Relaxed structures: R-3c AlF3(10-14) on F-43m CdS(110)

3 cells of AlF3(10-14) on 4 of CdS(110), with [3-2-1-1] along [1-10]; the film is strained by −0.2% and −2.3% in the plane and −0.1% along its normal. The learned potential PET-MAD placed the film on the substrate, for up to three pairs of terminations. DFT then relaxed up to 6 Å on each side of the interface, with the rest of the substrate held and the rest of the film rigid, and the same atoms of each slab alone.

The strained slab of R-3c AlF3(10-14) alone (48 Al and 144 F atoms), relaxed in r2SCAN+rVV10:
192
Lattice="8.2902 0 0 0 11.7241 0 0 0 33.6" pbc="T T F"
F 4.973 0.24 6.787
F 3.233 3.634 6.78
F 6.014 7.655 6.844
F 2.217 8.062 6.782
F 0.498 11.53 6.828
F 7.621 4.082 6.876
Al 5.694 0.741 8.18
Al 3.004 2.804 8.184
F 1.267 3.261 8.244
Al 0.133 4.638 8.205
F 7.459 6.149 8.231
Al 5.773 6.735 8.192
F 4.032 7.147 8.24
Al 2.931 8.553 8.183
F 1.937 10.043 8.246
Al 0.252 10.632 8.191
F 6.805 11.064 8.235
F 4.696 2.227 8.251
F 2.505 1.296 9.038
F 6.949 1.714 9.04
F 5.284 5.212 9.039
F 1.408 5.614 9.04
F 8.044 9.112 9.038
F 4.194 9.517 9.035
F 4.911 0.157 9.656
F 3.294 3.747 9.651
F 7.663 4.084 9.695
F 6.051 7.647 9.674
F 2.144 7.976 9.656
F 0.529 11.551 9.673
Al 1.762 0.706 10.605
F 0.676 2.122 10.614
Al 7.251 2.613 10.609
F 5.557 3.17 10.622
Al 4.525 4.62 10.6
F 3.441 6.033 10.611
Al 1.727 6.522 10.6
F 0.03 7.071 10.616
Al 7.29 8.525 10.603
F 6.208 9.94 10.617
Al 4.495 10.427 10.599
F 2.801 10.981 10.615
F 6.796 1.175 11.57
F 2.958 1.625 11.567
F 1.266 5.085 11.568
F 5.723 5.528 11.571
F 4.032 8.991 11.568
F 0.201 9.439 11.567
F 0.982 0.091 12.126
F 7.578 3.551 12.13
F 3.744 3.994 12.119
F 2.055 7.466 12.121
F 6.506 7.904 12.12
F 4.822 11.37 12.118
Al 6.027 0.588 13.095
F 4.963 2.014 13.091
Al 3.265 2.541 13.095
F 1.569 3.071 13.098
Al 0.501 4.495 13.095
F 7.726 5.921 13.091
Al 6.028 6.449 13.095
F 4.332 6.979 13.098
Al 3.264 8.404 13.095
F 2.199 9.829 13.091
Al 0.501 10.357 13.095
F 7.095 10.887 13.098
F 2.796 1.11 14.089
F 7.215 1.507 14.09
F 5.56 5.018 14.089
F 1.688 5.415 14.09
F 0.033 8.926 14.089
F 4.452 9.323 14.09
F 3.575 3.495 14.592
F 7.991 3.892 14.593
F 6.338 7.403 14.592
F 2.464 7.8 14.593
F 0.811 11.311 14.592
F 5.228 11.708 14.593
Al 1.996 0.507 15.588
F 0.931 1.933 15.584
Al 7.524 2.46 15.588
F 5.827 2.991 15.591
Al 4.76 4.415 15.588
F 3.695 5.841 15.584
Al 1.997 6.368 15.588
F 0.301 6.899 15.591
Al 7.523 8.323 15.588
F 6.458 9.749 15.584
Al 4.76 10.276 15.588
F 3.064 10.807 15.591
F 7.055 1.03 16.582
F 3.184 1.427 16.583
F 1.528 4.938 16.582
F 5.947 5.335 16.583
F 4.292 8.846 16.582
F 0.42 9.243 16.583
F 7.833 3.414 17.085
F 3.96 3.811 17.086
F 2.307 7.322 17.085
F 6.723 7.719 17.086
F 5.07 11.23 17.085
F 1.196 11.627 17.086
Al 6.255 0.426 18.081
F 5.19 1.852 18.076
Al 3.492 2.38 18.08
F 1.796 2.91 18.084
Al 0.728 4.335 18.081
F 7.954 5.761 18.076
Al 6.256 6.288 18.08
F 4.559 6.818 18.084
Al 3.492 8.242 18.081
F 2.427 9.668 18.076
Al 0.729 10.196 18.08
F 7.323 10.726 18.084
F 3.024 0.949 19.075
F 7.442 1.346 19.076
F 5.787 4.857 19.075
F 1.916 5.254 19.076
F 0.261 8.765 19.075
F 4.679 9.162 19.076
F 3.802 3.334 19.578
F 8.219 3.731 19.579
F 6.566 7.242 19.578
F 2.692 7.639 19.579
F 1.039 11.15 19.578
F 5.455 11.547 19.579
Al 2.224 0.346 20.574
F 1.159 1.772 20.569
Al 7.751 2.299 20.573
F 6.055 2.83 20.576
Al 4.987 4.254 20.574
F 3.922 5.68 20.569
Al 2.224 6.207 20.573
F 0.528 6.738 20.576
Al 7.751 8.162 20.574
F 6.686 9.588 20.569
Al 4.988 10.115 20.573
F 3.292 10.646 20.576
F 7.284 0.845 21.548
F 1.757 4.753 21.548
F 4.521 8.661 21.548
F 3.435 1.273 21.555
F 6.199 5.181 21.555
F 0.672 9.089 21.555
F 8.05 3.222 22.102
F 4.216 3.666 22.102
F 2.524 7.13 22.102
F 6.98 7.574 22.102
F 5.287 11.038 22.102
F 1.453 11.482 22.102
F 5.461 1.688 23.037
F 2.045 2.72 23.038
F 8.225 5.596 23.037
F 4.809 6.628 23.038
F 2.698 9.504 23.037
F 7.572 10.536 23.038
Al 6.495 0.235 23.064
Al 3.755 2.218 23.071
Al 0.968 4.143 23.064
Al 6.519 6.126 23.071
Al 3.732 8.051 23.064
Al 0.992 10.034 23.071
F 3.369 0.771 24.048
F 7.731 1.095 24.022
F 6.133 4.679 24.048
F 2.204 5.003 24.022
F 0.606 8.587 24.048
F 4.968 8.912 24.022
F 4.045 3.12 24.634
F 0.223 3.576 24.631
F 6.808 7.028 24.634
F 2.987 7.484 24.631
F 1.281 10.936 24.634
F 5.75 11.392 24.631
F 1.475 1.611 25.355
F 6.338 2.626 25.393
F 4.239 5.519 25.355
F 0.811 6.534 25.393
F 7.002 9.427 25.355
F 3.575 10.442 25.393
Al 2.523 0.169 25.495
Al 8.034 2.064 25.48
Al 5.287 4.077 25.495
Al 2.507 5.972 25.48
Al 8.05 7.985 25.495
Al 5.271 9.88 25.48
F 2.977 0.494 27.042
F 7.87 1.355 26.962
F 5.741 4.402 27.042
F 2.343 5.263 26.962
F 0.214 8.31 27.042
F 5.107 9.171 26.962
